Relaxed structures: amorphous SiO2/HfO2 with an oxide layer of 75% Ag and 25% Sm

Each slab has the added oxide between SiO2 below and HfO2 above. Learned potentials melted, quenched and relaxed it. DFT then relaxed only its middle, for up to 12 steps.

A slab (Ag6Hf24O102Si24Sm2), relaxed in r2SCAN:
158
Lattice="10.5 0 0 0 10.5 0 0 0 29" pbc="T T F"
O 7.074 5.351 5.436
O 8.519 3.264 5.507
O 4.987 6.878 5.596
O 9.658 9.838 5.628
O 0.181 1.954 5.775
O 0.359 4.674 5.788
O 10.15 7.222 5.799
O 5.812 2.971 5.874
O 3.707 4.437 5.911
O 2.232 6.563 5.866
O 7.643 7.976 5.877
Si 7.146 3.866 6.105
Si 6.57 6.749 6.086
Si 9.993 3.36 6.199
Si 3.713 6.039 6.259
Si 9.18 8.419 6.303
Si 0.029 0.477 6.427
Si 0.732 6.16 6.367
O 3.584 1.677 6.519
Si 4.358 3.107 6.608
O 1.559 10.446 6.635
Si 2.772 0.63 7.478
O 7.267 3.893 7.729
O 6.54 6.491 7.675
O 9.819 3.483 7.81
O 9.779 0.637 7.872
O 3.912 6.239 7.863
O 9.44 8.628 7.922
O 0.684 6.24 7.997
O 3.672 9.899 8.079
O 4.418 3.445 8.178
O 2.139 1.494 8.706
Si 8.556 4.02 8.684
Si 5.299 6.483 8.687
Si 9.726 9.904 8.948
O 8.817 5.601 9.007
O 5.193 7.973 9.316
Si 10.321 6.089 9.35
Si 4.194 9.237 9.486
Si 5.002 3.711 9.657
O 5.593 5.237 9.692
O 0.609 10.087 9.749
O 8.52 10.23 9.956
Si 1.417 0.982 10.11
O 5.979 2.444 10.096
O 8.754 3.309 10.132
O 0.457 4.884 10.236
O 10.212 7.461 10.227
O 4.956 10.478 10.169
O 3.033 8.687 10.483
O 0.627 2.27 10.6
O 3.894 3.72 10.833
Si 10.223 3.558 10.854
Si 5.644 1.13 11.029
O 2.213 0.41 11.422
Si 8.411 10.448 11.573
O 6.857 0.397 11.809
Si 10.048 7.877 11.791
Si 2.391 9.322 11.851
O 8.841 8.938 12.103
O 4.642 1.663 12.215
O 9.268 1.067 12.303
O 0.978 8.518 12.251
Si 4.213 3.277 12.374
O 10.021 3.9 12.411
O 9.652 6.585 12.642
O 2.786 3.495 13.095
O 5.421 3.939 13.18
O 3.214 9.068 13.199
Si 9.871 5.179 13.442
Ag 8.07 2.768 13.61
O 0.948 5.417 13.968
Ag 4.696 0.382 14.12
Ag 10.208 0.827 14.136
Si 2.207 4.383 14.337
O 8.699 4.844 14.434
Sm 2.188 7.582 14.678
Ag 8.806 8.818 14.733
O 3.311 5.484 14.809
O 1.572 3.251 15.285
Sm 5.571 4.547 15.327
O 0.232 8.205 15.528
O 0.833 0.503 15.833
Ag 7.191 1.291 15.786
O 7.213 9.688 15.832
O 3.808 0.242 16.04
Hf 2.435 1.654 16.286
O 4.107 3.194 16.353
O 7.107 3.309 16.359
O 2.534 8.374 16.737
Ag 0.274 4.443 16.824
Hf 0.594 9.345 17.084
O 5.593 8.103 17.586
O 5.553 5.214 17.732
O 2.304 5.531 17.738
O 9.035 5.621 17.672
Hf 3.964 9.402 17.771
Hf 7.234 9.414 17.795
O 2.153 0.086 17.94
O 5.67 0.213 17.866
O 9.243 10.179 17.867
O 2.045 2.726 17.999
Hf 7.857 4.024 18.057
Hf 3.694 4.164 18.103
O 9.464 2.807 18.213
O 0.411 7.899 18.699
O 7.595 7.829 19.055
Hf 5.651 6.702 19.151
O 3.75 7.911 19.239
Hf 9.114 1.209 19.283
O 7.234 2.584 19.332
Hf 2.074 6.718 19.281
Hf 9.272 6.669 19.308
Hf 2.306 1.374 19.449
O 4.107 2.654 19.418
Hf 5.678 1.408 19.458
O 3.92 0.104 19.804
O 7.4 0.063 19.785
O 3.934 5.425 19.815
O 7.433 5.373 19.764
O 0.441 0.59 19.872
O 0.434 5.545 19.903
O 2.172 1.363 21.479
O 5.677 1.36 21.479
O 9.174 1.363 21.482
O 2.171 6.614 21.481
O 5.676 6.61 21.476
O 9.177 6.611 21.476
O 2.175 4.084 21.675
O 5.675 4.083 21.669
O 9.176 4.083 21.678
O 2.174 9.335 21.678
O 5.676 9.332 21.672
O 9.174 9.334 21.673
Hf 0.425 5.199 21.964
Hf 3.925 5.198 21.96
Hf 7.426 5.197 21.959
Hf 0.423 10.45 21.965
Hf 3.926 10.447 21.961
Hf 7.425 10.449 21.963
Hf 2.175 2.611 23.064
Hf 5.675 2.612 23.062
Hf 9.174 2.612 23.068
Hf 2.174 7.862 23.066
Hf 5.675 7.86 23.062
Hf 9.174 7.861 23.062
O 0.424 1.317 23.439
O 3.924 1.315 23.433
O 7.425 1.317 23.438
O 0.423 6.567 23.439
O 3.927 6.564 23.434
O 7.426 6.566 23.432
O 0.425 3.76 23.492
O 3.926 3.757 23.487
O 7.421 3.76 23.489
O 0.422 9.009 23.49
O 3.926 9.007 23.488
O 7.424 9.008 23.489

A slab (Ag6Hf24O102Si24Sm2), relaxed in r2SCAN:
158
Lattice="10.5 0 0 0 10.5 0 0 0 29" pbc="T T F"
O 1.726 0.815 5.399
O 8.563 4.352 5.453
O 8.873 7.211 5.532
O 9.904 9.843 5.52
O 4.494 1.259 5.598
O 7.326 1.817 5.723
O 9.898 2.016 5.757
O 2.766 3.223 5.78
O 5.592 3.574 6.004
Si 0.227 0.651 6.061
Si 2.967 1.622 6.091
Si 8.563 2.838 6.138
Si 8.208 5.837 6.108
O 6.58 5.995 6.061
Si 5.797 2.002 6.266
O 1.761 5.754 6.285
Si 9.53 8.482 6.348
Si 2.728 4.519 6.734
Si 5.654 4.928 6.869
O 0.451 7.987 6.902
O 4.114 5.325 6.995
Si 1.43 6.865 7.436
O 8.553 8.902 7.561
O 0.432 0.506 7.677
O 2.876 1.287 7.685
O 8.64 5.703 7.679
O 5.712 1.647 7.837
O 8.455 3.114 7.752
O 2.188 3.916 8.149
O 2.737 7.598 8.066
O 6.353 4.644 8.316
Si 7.969 4.474 8.526
Si 1.719 0.686 8.66
O 0.811 6.047 8.688
O 6.681 10.021 8.979
Si 8.082 9.222 9.058
Si 6.247 1.073 9.236
O 2.576 9.889 9.178
Si 1.459 4.749 9.469
Si 2.975 8.362 9.484
O 9.204 10.175 9.701
O 8.071 7.797 9.836
O 1.001 1.182 10.016
O 7.388 1.966 9.985
O 8.108 4.949 10.019
O 4.472 7.972 10.015
O 4.971 1.133 10.267
O 0.11 4.155 10.273
O 2.503 5.085 10.63
Si 10.201 0.44 10.709
Si 7.98 6.44 10.685
O 2.048 8.042 10.81
O 6.455 6.483 11.27
Si 5.267 7.634 11.399
O 9.455 1.598 11.471
Si 7.884 2.143 11.584
Si 4.915 1.871 11.685
Si 9.795 4.552 11.661
O 9.197 6.156 11.718
O 6.091 9.007 11.709
O 0.183 9.766 11.723
O 6.112 2.871 11.996
O 3.364 2.177 12.134
O 8.479 3.625 12.112
Si 1.484 8.905 12.08
O 7.395 0.734 12.395
O 4.35 7.018 12.575
O 2.543 10.05 12.626
Sm 2.36 5.762 12.757
O 4.938 0.579 12.88
O 0.36 4.648 12.891
Si 6.402 10.074 12.862
Ag 5.867 4.997 13.037
Si 3.2 0.9 13.171
O 1.257 7.74 13.153
O 6.456 9.41 14.282
Ag 9.476 5.314 14.432
O 3.139 1.299 14.693
Ag 7.145 3.547 14.936
Ag 4.379 3.723 15.048
Ag 4.709 6.866 15.038
O 2.718 5.383 15.242
Ag 0.846 7.471 15.201
O 7.625 5.537 15.416
Sm 4.972 0.018 15.537
O 6.598 1.694 15.675
O 3.523 8.607 15.938
O 3.539 3.457 17.236
O 8.738 3.555 17.239
Hf 2.266 5.16 17.214
O 8.711 0.071 17.321
O 1.077 0.172 17.343
O 1.011 3.546 17.288
O 1.328 7.129 17.284
O 6.311 7.193 17.327
O 8.928 7.236 17.273
O 3.581 0.33 17.38
O 6.262 3.757 17.438
O 6.189 10.347 17.425
Hf 7.535 1.864 17.513
Hf 7.638 5.414 17.453
Hf 2.387 9.043 17.481
Hf 2.311 1.892 17.78
Hf 7.7 8.837 17.771
O 3.836 5.614 18.461
Hf 10.159 0.127 18.846
Hf 10.12 3.627 18.82
Hf 4.915 3.705 18.833
Hf 10.322 7.106 18.833
Hf 4.924 0.158 18.946
Hf 5.103 7.134 18.917
O 3.852 8.764 18.855
O 9.07 5.395 18.971
O 9.066 1.861 19.064
O 6.308 1.832 19.212
O 3.777 1.941 19.229
O 1.102 5.358 19.219
O 9.095 8.858 19.207
O 1.069 1.88 19.345
O 6.301 5.422 19.342
O 1.111 8.857 19.273
O 6.387 8.841 19.394
O 5.195 0.123 20.986
O 10.446 0.122 20.98
O 5.198 3.622 20.985
O 10.448 3.622 20.979
O 5.196 7.125 20.985
O 10.446 7.124 20.98
O 2.474 0.124 21.18
O 7.723 0.124 21.183
O 2.477 3.623 21.179
O 7.725 3.624 21.182
O 2.475 7.123 21.179
O 7.723 7.126 21.183
Hf 1.363 1.874 21.463
Hf 6.612 1.875 21.471
Hf 1.364 5.372 21.464
Hf 6.613 5.374 21.469
Hf 1.362 8.873 21.464
Hf 6.61 8.875 21.473
Hf 3.946 0.123 22.57
Hf 9.199 0.123 22.567
Hf 3.949 3.622 22.569
Hf 9.201 3.623 22.567
Hf 3.946 7.122 22.57
Hf 9.199 7.124 22.567
O 5.243 1.873 22.942
O 10.494 1.874 22.935
O 5.243 5.373 22.94
O 10.495 5.371 22.935
O 5.242 8.873 22.945
O 10.494 8.874 22.938
O 2.801 1.874 22.992
O 8.054 1.874 22.996
O 2.803 5.373 22.994
O 8.055 5.376 22.995
O 2.801 8.873 22.991
O 8.054 8.875 22.996

A slab (Ag6Hf24O102Si24Sm2), relaxed in r2SCAN:
158
Lattice="10.5 0 0 0 10.5 0 0 0 28" pbc="T T F"
O 9.453 1.031 5.088
O 2.692 1.472 5.1
O 0.976 9.902 5.08
O 3.265 4.152 5.322
O 4.354 6.725 5.346
O 9.105 8.671 5.286
O 3.424 9.337 5.273
O 8.498 3.562 5.469
Si 9.963 10.041 5.599
O 0.69 3.065 5.718
Si 2.359 10.477 5.695
Si 2.338 2.895 5.85
O 5.934 4.643 5.758
O 8.193 6.123 5.813
Si 9.647 2.476 5.882
Si 4.397 5.188 5.96
Si 4.208 8.184 6.093
Si 7.524 4.675 6.197
Si 8.807 7.499 6.419
O 5.645 8.907 6.371
O 9.979 10.101 7.221
O 2.252 0.192 7.327
O 10.143 7.243 7.283
O 9.347 2.107 7.446
O 2.799 2.696 7.407
O 3.351 7.867 7.446
O 3.961 5.355 7.529
O 7.769 8.031 7.526
O 7.481 0.161 7.573
Si 6.704 9.219 7.556
O 7.533 4.379 7.784
Si 9.003 0.622 8.003
Si 2.952 1.328 8.271
Si 3.072 6.487 8.281
O 1.5 6.109 8.414
O 4.458 0.77 8.535
Si 0.043 6.684 8.735
O 5.935 9.249 9.043
O 9.461 5.55 9.062
Si 8.214 4.569 9.231
O 9.092 0.442 9.578
Si 5.302 0.11 9.736
O 2.146 1.141 9.669
O 3.836 6.697 9.69
O 8.839 3.207 9.832
O 0.066 7.664 10.017
O 6.56 0.979 10.331
Ag 8.083 7.999 10.339
O 7.216 5.126 10.403
Si 8.073 0.555 10.851
O 4.135 10.484 10.926
Si 2.78 1.016 11.186
O 2.711 4.962 11.178
Si 3.344 6.436 11.206
Si 9.519 3.077 11.296
O 0.618 3.186 11.273
O 3.31 2.546 11.372
O 2.256 7.57 11.513
Si 0.632 7.351 11.597
O 8.041 9.761 11.734
O 8.943 1.623 11.811
Si 2.144 3.615 11.83
Si 7.521 5.194 12.027
O 0.295 5.875 12.05
O 8.746 4.128 12.297
O 4.516 6.584 12.304
O 7.847 6.761 12.323
O 1.871 0.715 12.466
O 0.118 8.463 12.569
Ag 5.124 10.123 12.845
O 6.225 4.787 12.965
O 2.024 3.595 13.413
Sm 9.818 10.245 13.36
Si 5.254 5.998 13.627
Ag 5.758 2.469 13.905
Si 7.887 7.188 13.983
Sm 0.076 5.051 14.145
O 6.23 7.176 14.25
O 6.431 0.33 14.271
O 8.36 8.659 14.38
Hf 1.991 1.796 14.615
O 8.556 5.901 14.594
Ag 2.087 8.329 14.644
O 4.391 5.692 14.925
O 1.119 10.488 14.944
O 3.874 1.777 14.957
O 0.384 3.007 15.255
O 9.23 0.422 15.404
O 0.633 6.729 15.373
Ag 4.163 10.198 15.628
Hf 7.432 10.138 15.769
Hf 5.217 6.867 16.507
Ag 5.57 3.218 16.578
O 3.672 8.287 16.551
O 6.869 1.284 16.802
O 6.553 5.34 16.847
O 6.59 8.445 16.777
Hf 0.172 0.034 16.866
O 1.77 1.577 16.857
O 1.688 4.933 17.075
O 0.961 8.655 17.206
Hf 0.423 3.276 17.259
Hf 0.348 6.609 17.299
O 9.572 4.733 17.428
O 8.847 9.869 17.627
O 9.757 1.745 17.874
O 4.184 6.345 18.106
O 9.059 7.051 18.154
O 3.996 3.183 18.284
O 3.923 10.311 18.344
Hf 7.793 5.206 18.36
Hf 2.672 8.708 18.374
Hf 7.86 1.42 18.488
Hf 2.939 1.474 18.579
Hf 2.985 4.885 18.593
Hf 7.677 8.496 18.551
O 7.162 3.302 18.926
O 1.493 3.223 19.047
O 1.627 6.795 18.954
O 1.442 10.382 18.956
O 6.679 6.788 19.075
O 6.806 10.287 19.113
O 2.722 1.543 20.657
O 7.973 1.542 20.659
O 2.722 5.037 20.655
O 7.971 5.039 20.66
O 2.72 8.542 20.653
O 7.969 8.54 20.658
O 5.444 1.538 20.847
O 5.442 8.536 20.849
O 0.194 1.545 20.853
O 0.192 5.041 20.851
O 5.443 5.035 20.852
O 0.192 8.542 20.853
Hf 1.311 3.293 21.141
Hf 6.561 3.287 21.14
Hf 1.306 6.791 21.137
Hf 6.557 6.787 21.141
Hf 1.308 10.293 21.139
Hf 6.559 10.288 21.14
Hf 3.976 1.536 22.241
Hf 9.225 1.542 22.244
Hf 3.973 5.034 22.241
Hf 9.224 5.039 22.244
Hf 3.971 8.536 22.238
Hf 9.221 8.54 22.243
O 2.681 3.291 22.616
O 7.93 3.29 22.617
O 2.677 6.792 22.608
O 7.926 6.793 22.615
O 2.678 10.288 22.612
O 7.927 10.29 22.615
O 5.123 3.283 22.666
O 10.373 3.293 22.67
O 5.118 6.785 22.664
O 10.369 6.789 22.666
O 5.12 10.287 22.662
O 10.369 10.292 22.665

A slab (Ag6Hf24O102Si24Sm2), relaxed in r2SCAN:
158
Lattice="10.5 0 0 0 10.5 0 0 0 29" pbc="T T F"
O 9.097 1.572 5.341
O 8.231 4.339 5.43
O 7.171 6.848 5.432
O 8.261 9.441 5.487
O 0.413 10.182 5.731
Si 9.341 0.075 5.992
Si 8.939 3.014 6.133
O 5.529 4.785 6.102
Si 7.1 5.345 6.112
Si 7.196 8.347 6.119
O 5.653 8.899 6.137
O 3.192 10.084 6.082
O 5.599 0.946 6.316
O 10.487 3.394 6.644
O 2.897 3.779 6.555
Si 4.717 10.113 6.702
Si 1.708 10.411 6.714
O 1.726 1.472 7.153
O 7.702 2.66 7.157
Si 1.526 3.075 7.218
Si 4.393 4.19 7.16
Si 6.295 1.896 7.454
O 9.164 0.213 7.61
O 7.702 8.119 7.649
O 7.541 5.536 7.671
O 5.116 2.912 7.856
O 1.435 9.415 7.971
O 4.487 10.1 8.311
O 4.138 5.215 8.393
O 6.744 0.899 8.645
Si 7.386 6.855 8.615
O 1.603 3.578 8.751
Si 8.28 0.438 8.931
O 5.848 6.997 9.114
O 8.919 1.88 9.381
Si 4.569 6.187 9.568
O 8.65 6.762 9.604
Si 4.082 9.175 9.62
Si 1.024 9.627 9.567
O 3.661 7.59 9.682
O 0.732 5.817 9.801
O 8.338 9.777 9.975
Si 0.987 4.244 10.101
O 0.351 8.29 10.06
O 2.602 9.844 10.189
Si 10.102 6.874 10.313
O 0.447 0.415 10.364
O 10.049 3.752 10.646
Si 8.778 2.746 10.699
O 7.357 3.522 10.754
O 5.007 5.226 10.764
O 4.736 9.762 11.024
O 2.125 3.956 11.23
Si 6.305 4.531 11.528
Si 3.399 0.029 11.622
O 3.482 1.623 11.55
Si 0.013 0.865 11.907
O 9.097 1.668 11.925
O 7.212 5.813 11.899
O 9.796 6.669 11.87
Ag 7.961 9.086 11.894
Si 2.496 2.763 12.274
O 1.113 1.907 12.492
O 5.598 3.685 12.652
Si 8.49 6.285 12.79
O 0.077 10.036 12.851
O 2.681 10.018 12.95
O 8 7.658 13.52
O 3.075 3.273 13.686
O 8.955 5.137 13.793
Si 1.3 9.477 13.819
O 1.587 7.902 13.957
Hf 5.234 3.634 14.594
O 6.764 2.465 14.918
Ag 0.102 6.727 14.956
Ag 1.34 3.209 15.098
O 6.19 5.272 15.165
Ag 3.424 8.296 15.221
O 1.158 10.093 15.321
Ag 7.816 0.58 15.395
Sm 8.284 4.005 15.585
Sm 7.118 7.499 15.591
Ag 2.924 0.944 15.676
O 5.303 8.922 15.995
O 8.949 9.293 16.017
O 4.225 2.786 16.151
O 10.07 2.756 16.258
O 9.183 6.041 16.514
Hf 10.459 9.54 17.189
O 6.86 3.736 17.589
O 1.349 7.777 17.619
O 4.055 0.585 17.762
O 1.322 0.738 17.76
O 6.508 0.776 17.8
O 6.87 7.93 17.788
Hf 5.101 2.458 17.878
Hf 5.309 9.411 17.939
O 1.017 4.341 17.982
Hf 10.481 6.24 18.049
Hf 0.039 2.284 18.11
O 4.322 7.376 18.132
O 4.329 4.597 18.214
O 9.374 0.456 18.29
O 9.569 8.173 18.559
Si 4.73 6.011 18.899
O 8.814 5.787 19.233
Hf 2.64 0.62 19.316
Hf 7.72 0.892 19.341
O 3.619 2.494 19.328
O 8.924 2.721 19.278
Hf 7.58 4.179 19.336
Hf 2.489 4.223 19.402
Hf 7.883 7.665 19.375
Hf 2.484 7.844 19.392
O 3.831 9.407 19.502
O 6.207 5.979 19.681
O 1.199 2.499 19.845
O 1.1 6.142 19.833
O 6.768 9.527 19.783
O 6.369 2.494 19.854
O 1.298 9.496 19.855
O 3.562 6.022 20.029
O 2.323 0.761 21.49
O 7.575 0.768 21.496
O 2.325 4.265 21.491
O 7.575 4.259 21.496
O 2.324 7.763 21.495
O 7.574 7.763 21.495
O 5.047 0.764 21.686
O 10.296 0.762 21.685
O 5.047 4.262 21.689
O 10.297 4.264 21.687
O 5.048 7.762 21.69
O 10.296 7.763 21.689
Hf 0.911 2.513 21.971
Hf 6.164 2.513 21.982
Hf 0.912 6.014 21.977
Hf 6.161 6.012 21.979
Hf 0.912 9.513 21.975
Hf 6.162 9.514 21.977
Hf 3.575 0.761 23.075
Hf 8.827 0.762 23.08
Hf 3.575 4.261 23.078
Hf 8.827 4.262 23.08
Hf 3.576 7.761 23.079
Hf 8.826 7.762 23.079
O 2.281 2.514 23.445
O 2.281 9.517 23.45
O 7.532 9.516 23.45
O 4.722 2.51 23.504
O 7.532 2.516 23.459
O 9.975 2.512 23.5
O 2.281 6.013 23.452
O 4.723 6.011 23.503
O 7.532 6.014 23.452
O 9.973 6.013 23.503
O 4.722 9.512 23.501
O 9.973 9.513 23.503

A slab (Ag6Hf24O102Si24Sm2), relaxed in r2SCAN:
158
Lattice="10.5 0 0 0 10.5 0 0 0 29" pbc="T T F"
O 8.393 4.509 5.298
O 8.244 7.063 5.288
O 7.973 9.884 5.373
O 0.347 5.81 5.509
O 7.394 2.097 5.64
O 5.726 4.216 5.773
O 3.001 4.612 5.802
Si 9.213 5.822 5.824
O 9.852 1.128 5.976
Si 8.248 0.815 6.149
Si 7.237 3.66 6.077
Si 8.273 8.459 6.13
O 0.649 3.451 6.22
Si 1.443 4.853 6.313
O 4.195 2.248 6.409
Si 4.308 3.884 6.496
O 9.821 8.393 6.566
Si 0.405 1.994 6.856
O 1.873 1.411 7.107
O 1.326 9.439 7.376
Si 3.43 1.327 7.497
O 9.158 5.789 7.451
O 7.431 8.527 7.545
O 3.8 10.243 7.601
O 7.784 0.582 7.703
O 7.485 3.846 7.69
O 1.698 5.361 7.843
Si 0.031 8.687 7.969
O 4.382 4.26 8.1
O 3.086 7.684 8.164
Si 2.68 9.255 8.224
O 10.147 2.132 8.252
Si 8.338 4.94 8.547
Si 7.905 9.722 8.583
Ag 5.643 6.807 8.712
Si 1.965 6.646 8.782
O 0.535 7.417 8.839
O 9.495 9.501 8.913
O 3.798 1.893 8.969
Si 4.746 3.19 9.358
O 7.524 5.915 9.509
O 6.097 2.333 9.615
O 9.354 4.114 9.561
Si 9.712 2.536 9.722
O 2.333 9.651 9.767
O 6.928 10.136 9.803
O 8.473 1.674 10.209
O 2.347 6.042 10.194
Si 6.971 1.206 10.389
O 4.723 4.228 10.607
O 0.354 2.076 10.713
Ag 9.172 6.175 11.105
O 5.242 6.886 11.083
Si 2.623 9.914 11.359
O 2.127 3.65 11.487
Si 1.943 5.271 11.61
O 4.083 9.251 11.597
O 2.515 1.002 11.681
Si 4.754 5.413 11.712
Si 1.444 2.234 11.878
O 6.639 1.195 11.958
O 0.536 5.746 12.139
Si 5.212 8.222 12.092
O 1.632 9.104 12.344
O 6.509 9.139 12.317
O 3.32 5.613 12.421
O 5.765 5.019 12.959
Si 6.543 0.073 13.173
O 0.743 2.251 13.32
O 5.068 7.464 13.498
O 5.2 0.55 13.965
Ag 5.601 2.799 14.023
Si 1.671 8.835 13.963
Si 5.705 6.154 14.199
Ag 10.387 6.565 14.165
O 7.741 10.403 14.208
O 2.429 7.48 14.414
O 0.168 8.869 14.592
O 7.19 6.415 14.762
O 2.34 10.027 14.869
Hf 0.162 2.775 15.141
O 8.598 3.406 15.251
O 4.632 5.703 15.319
O 0.519 4.695 15.416
Ag 3.496 3.957 15.549
Sm 7.522 8.767 15.777
O 4.962 8.556 15.873
Ag 7.459 1.804 16.041
O 2.135 2.498 15.973
Sm 4.296 0.173 16.06
Hf 3.464 7.276 16.174
Hf 8.05 5.187 16.341
Hf 0.788 9.814 16.405
O 0.039 1.335 16.583
O 9.313 6.671 16.687
O 6.446 0.113 16.978
O 1.573 7.922 17.029
O 9.468 9.319 17.001
Hf 0.624 5.457 17.293
O 2.726 5.723 17.45
O 2.386 0.074 17.479
O 6.633 5.792 17.462
O 9.268 4.285 17.73
Hf 1.784 1.939 17.977
O 7.349 8.306 18.002
O 3.974 7.857 18.182
O 1.263 3.925 18.373
O 3.536 2.587 18.613
Hf 9.376 8.017 18.552
O 7.531 1.76 18.843
O 0.248 6.53 18.95
Hf 5.859 7.165 18.855
Hf 9.121 2.798 19.024
Hf 7.015 10.283 18.984
Hf 2.191 7.655 19.109
Hf 3.201 4.496 19.217
O 0.722 9.029 19.367
O 0.288 1.821 19.491
O 4.859 5.554 19.482
O 8.715 9.562 19.646
O 5.687 9.098 19.866
O 2.166 5.973 20.227
O 7.012 6.692 20.483
O 9.443 7.478 20.806
O 8.989 3.531 20.86
O 3.808 3.957 21.102
O 6.439 0.576 21.211
O 9.146 0.68 21.24
O 6.336 4.022 21.221
O 3.875 7.427 21.227
Hf 10.233 9.487 21.177
O 3.825 0.578 21.262
O 1.054 4.05 21.445
Hf 0.384 6.046 21.428
Hf 5.316 2.304 21.598
Hf 5.421 5.837 21.628
Hf 10.483 2.248 21.705
O 1.126 0.391 21.77
Hf 5.222 9.517 21.941
O 1.147 7.995 21.975
Hf 7.997 7.259 22.299
O 6.021 7.785 22.43
Hf 7.908 3.95 22.623
O 9.3 5.683 22.636
Hf 2.602 4.053 22.747
O 8.736 9.158 22.738
Hf 7.776 0.637 22.776
Hf 2.701 0.773 22.909
Hf 2.842 7.399 22.885
O 3.948 2.374 23.138
O 6.669 2.389 23.106
O 6.87 5.624 23.125
O 4.027 5.665 23.147
O 1.572 5.808 23.189
O 9.145 2.307 23.258
O 1.471 2.383 23.31
O 3.403 9.354 23.333
O 6.159 10.194 23.516

A slab (Ag6Hf24O102Si24Sm2), relaxed in r2SCAN:
158
Lattice="10.5 0 0 0 10.5 0 0 0 29" pbc="T T F"
O 4.413 2.258 5.411
O 3.94 5.146 5.461
O 2.058 3.404 5.6
O 4.41 7.723 5.715
O 5.436 10.142 5.803
O 2.868 0.084 5.872
Si 3.628 3.621 5.945
O 1.858 6.798 5.87
O 9.622 7.086 5.919
O 0.536 1.276 6.109
O 7.02 7.79 6.077
Si 4.308 0.776 6.16
Si 3.434 6.524 6.197
O 0.703 9.109 6.29
O 10.113 3.799 6.441
Si 5.616 8.594 6.366
Si 0.883 2.815 6.529
O 7.891 5.193 6.55
Si 0.564 7.515 6.547
Si 1.424 10.497 6.608
Si 8.194 6.815 6.671
Si 8.693 3.921 7.214
O 8.135 2.381 7.262
O 3.928 3.719 7.534
O 4.317 1.161 7.751
O 3.536 6.479 7.807
O 1.507 2.741 8.045
O 5.439 8.671 7.983
O 0.491 7.145 8.143
O 1.609 0.13 8.23
O 6.822 0.281 8.28
O 8.406 7.182 8.251
Si 7.302 1.797 8.546
Si 4.563 2.6 8.489
O 6.127 2.892 8.586
O 8.848 4.271 8.775
Si 1.221 1.483 9.033
Si 6.03 9.64 9.133
O 10.11 1.452 9.176
Si 9.74 7.282 9.19
Si 3.015 6.275 9.347
O 2.086 4.92 9.62
O 3.958 2.873 9.929
O 9.705 8.758 9.88
O 7.818 1.818 10.097
O 2.397 7.599 10.064
O 4.839 10.25 10.073
O 6.942 8.797 10.178
Si 9.06 4.705 10.3
O 4.211 5.602 10.316
O 9.903 6.107 10.3
Si 9.368 1.86 10.534
Si 3.297 4.241 10.536
O 1.772 1.535 10.555
O 7.642 5.07 10.901
O 9.72 3.371 11.046
Si 9.821 9.418 11.358
O 9.622 0.584 11.546
Si 2.099 8.052 11.631
Si 4.463 10.106 11.661
Si 6.983 8.588 11.799
O 0.81 9.078 11.819
O 2.807 3.58 11.933
Si 2.434 1.955 12.031
O 3.401 8.958 12
O 3.867 1.056 12.138
O 8.538 8.918 12.244
Si 7.008 5.488 12.342
O 6.643 7.099 12.264
O 5.899 9.695 12.385
O 5.717 4.559 12.472
Ag 5.911 2.343 12.569
O 1.787 6.813 12.559
Ag 8.505 1.255 13.341
O 1.513 1.783 13.297
O 8.13 5.213 13.481
Ag 10.417 6.04 13.702
Ag 2.583 5.575 14.005
Ag 4.947 4.299 14.421
O 7.481 2.33 14.731
Ag 5.341 1.609 15.263
Hf 8.153 4.145 15.273
Sm 1.812 2.458 15.504
O 3.148 4.218 15.497
O 10.018 4.842 15.574
O 3.316 0.898 15.878
O 6.551 5.048 15.899
O 1.288 3.949 17.42
O 8.436 4.002 17.402
O 1.224 1.398 17.513
Sm 3.114 5.407 17.466
O 1.259 6.647 17.511
O 8.492 1.294 17.648
O 5.253 1.437 17.611
O 8.496 6.569 17.602
O 8.494 9.328 17.601
O 1.431 9.415 17.563
O 5.021 9.408 17.554
Hf 3.22 0.016 17.729
Hf 10.217 5.258 17.733
O 5.103 6.531 17.652
Hf 6.828 5.46 17.861
Hf 6.766 10.472 18.042
Hf 10.192 10.472 18.063
O 3.35 3.71 18.927
O 6.525 3.806 19.025
Hf 1.425 2.716 19.061
Hf 8.434 2.689 19.07
Hf 1.482 7.907 19.107
Hf 4.93 7.927 19.122
Hf 4.941 2.557 19.196
Hf 8.512 7.901 19.155
O 10.152 3.822 19.283
O 3.222 9.041 19.259
O 6.721 9.051 19.433
O 3.178 1.232 19.456
O 10.235 9.069 19.471
O 6.777 1.272 19.638
O 10.221 1.301 19.602
O 10.2 6.52 19.559
O 3.167 6.574 19.566
O 6.794 6.556 19.619
O 1.464 2.436 21.247
O 4.966 2.434 21.244
O 8.466 2.434 21.244
O 4.964 7.685 21.249
O 1.465 7.687 21.254
O 8.47 7.684 21.252
O 1.467 5.161 21.447
O 4.966 5.16 21.445
O 8.469 5.159 21.444
O 1.467 10.409 21.444
O 4.968 10.408 21.441
O 8.471 10.407 21.444
Hf 3.217 1.024 21.729
Hf 6.72 1.022 21.729
Hf 10.218 1.024 21.731
Hf 3.217 6.275 21.737
Hf 6.718 6.273 21.735
Hf 10.217 6.275 21.738
Hf 1.466 3.687 22.832
Hf 4.966 3.685 22.83
Hf 8.467 3.685 22.83
Hf 1.467 8.94 22.837
Hf 4.968 8.938 22.833
Hf 8.469 8.937 22.835
O 3.219 2.393 23.2
O 6.717 2.393 23.198
O 10.214 2.392 23.203
O 3.223 7.644 23.209
O 6.715 7.645 23.204
O 10.215 7.642 23.212
O 3.216 4.833 23.26
O 6.717 4.833 23.258
O 10.217 4.832 23.26
O 3.217 10.086 23.257
O 6.719 10.085 23.256
O 10.22 10.084 23.26
